Relaxed surfaces of TeO2 (Pbca)

Miller indices refer to the conventional cell with roughly a = 5.5 Å, b = 5.6 Å, c = 12.0 Å. A slab's termination, or an adsorbate's site, needn't be the most stable one. Unless it was free, the lattice is the bulk crystal's, which may come from another functional.

A (001) slab (16 O and 8 Te atoms), relaxed in r2SCAN+D4:
24
Lattice="5.4125 0 0 0 5.6105 0 0 0 24.4092" pbc="T T F"
O 3.808 0.434 7.175
O 4.311 3.239 7.175
Te 2.856 2.128 7.723
Te 5.262 4.934 7.723
O 0.741 0.957 8.798
O 1.965 3.763 8.798
O 3.426 1.845 9.511
O 4.692 4.65 9.511
Te 0.131 0.693 10.58
Te 2.576 3.499 10.58
O 1.159 2.358 11.18
O 1.547 5.163 11.18
O 3.865 2.358 13.229
O 4.253 5.163 13.229
Te 2.837 0.693 13.829
Te 5.282 3.499 13.829
O 0.72 1.845 14.898
O 1.986 4.65 14.898
O 3.448 0.957 15.611
O 4.671 3.763 15.611
Te 0.15 2.128 16.686
Te 2.556 4.934 16.686
O 1.102 0.434 17.234
O 1.604 3.239 17.234

A (106) slab (96 O and 48 Te atoms), relaxed in r2SCAN+D4:
144
Lattice="5.6105 0 0 0 34.688 0 0 0 26.7425" pbc="T T F"
O 0.357 15.421 7.181
O 2.448 32.765 7.181
Te 2.06 16.513 7.314
Te 0.745 33.857 7.314
O 3.162 14.876 7.376
O 5.254 32.22 7.376
O 1.838 1.107 7.575
O 0.968 18.451 7.575
O 4.709 0.251 8.099
Te 4.843 14.231 8.139
O 3.707 17.595 8.099
Te 3.573 31.574 8.139
Te 2.03 2.22 9.023
O 0.384 10.258 8.985
Te 0.775 19.564 9.023
O 2.421 27.602 8.985
O 3.191 9.816 9.143
O 5.224 27.16 9.143
Te 2.068 11.364 9.192
O 1.818 16.424 9.247
Te 0.737 28.708 9.192
O 0.987 33.768 9.247
O 0.866 13.685 9.53
O 1.939 31.029 9.53
O 4.58 15.363 9.682
O 3.836 32.707 9.682
Te 4.946 0.079 9.945
O 3.693 12.554 9.921
Te 3.47 17.423 9.945
O 4.723 29.898 9.921
O 0.474 1.773 10.05
Te 4.875 9.078 9.975
O 2.332 19.117 10.05
Te 3.541 26.422 9.975
O 3.237 1.313 10.152
O 5.179 18.657 10.152
O 0.463 4.947 10.896
O 2.342 22.291 10.896
Te 0.654 14.835 11.001
Te 2.151 32.179 11.001
O 3.246 4.604 11.051
Te 2.105 6.135 11.066
O 1.784 11.391 11.071
O 5.17 21.948 11.051
Te 0.701 23.479 11.066
O 1.022 28.735 11.071
O 0.9 8.566 11.285
O 1.905 25.91 11.285
O 4.589 10.189 11.485
O 3.826 27.533 11.485
O 3.721 7.363 11.732
O 4.695 24.707 11.732
Te 3.444 12.537 11.802
Te 4.972 29.881 11.802
O 2.297 14.075 11.922
O 0.508 31.419 11.922
Te 4.925 3.879 11.989
O 5.091 13.728 12.036
Te 3.491 21.223 11.989
O 3.324 31.072 12.036
Te 0.652 9.736 12.76
Te 2.153 27.08 12.76
O 1.807 6.252 12.931
O 2.318 17.307 12.932
O 0.999 23.596 12.931
O 0.488 34.651 12.932
Te 2.145 1.129 13.124
O 5.125 16.937 13.077
Te 0.66 18.473 13.124
O 3.291 34.281 13.077
O 0.951 3.456 13.332
O 1.854 20.8 13.332
O 4.659 5.113 13.41
O 3.756 22.457 13.41
Te 3.465 7.44 13.618
Te 4.95 24.784 13.618
O 2.32 8.976 13.666
O 0.485 26.32 13.666
O 3.804 2.317 13.812
O 5.123 8.605 13.81
O 4.612 19.661 13.812
O 3.293 25.949 13.81
Te 3.457 16.177 13.983
Te 4.958 33.521 13.983
O 2.286 12.185 14.707
O 0.519 29.529 14.707
Te 0.686 4.69 14.754
O 5.102 11.838 14.821
Te 2.119 22.034 14.754
O 3.313 29.182 14.821
Te 0.638 13.376 14.94
Te 2.167 30.72 14.94
O 1.889 1.206 15.01
O 0.916 18.55 15.01
O 1.784 15.724 15.258
O 1.021 33.068 15.258
O 4.711 0.003 15.457
O 3.705 17.347 15.457
Te 3.506 2.434 15.676
O 2.364 3.965 15.691
Te 3.459 11.078 15.741
O 4.589 14.522 15.671
Te 4.91 19.778 15.676
O 0.441 21.309 15.691
Te 4.957 28.422 15.741
O 3.827 31.866 15.671
O 5.147 3.622 15.846
O 3.268 20.966 15.846
O 2.373 7.256 16.591
O 0.432 24.6 16.591
O 5.137 6.796 16.693
O 3.279 24.14 16.693
Te 0.665 8.49 16.797
O 0.888 13.359 16.822
Te 2.07 16.835 16.768
Te 2.14 25.834 16.797
O 1.918 30.703 16.822
Te 0.736 34.179 16.768
O 1.774 10.55 17.06
O 1.031 27.894 17.06
O 3.672 12.228 17.213
O 4.744 29.572 17.213
O 4.624 9.489 17.495
O 3.792 26.833 17.495
Te 4.873 14.549 17.55
O 0.386 16.097 17.6
Te 3.542 31.893 17.55
O 2.419 33.441 17.6
Te 3.58 6.349 17.72
Te 4.836 23.693 17.72
O 3.189 15.655 17.758
O 5.227 32.999 17.758
O 0.902 8.318 18.644
Te 2.037 11.682 18.604
O 1.903 25.662 18.644
Te 0.768 29.026 18.604
O 3.773 7.462 19.168
O 4.643 24.806 19.168
Te 4.865 9.4 19.428
O 0.357 11.037 19.366
Te 3.55 26.744 19.428
O 2.449 28.381 19.366
O 3.162 10.492 19.561
O 5.254 27.836 19.561
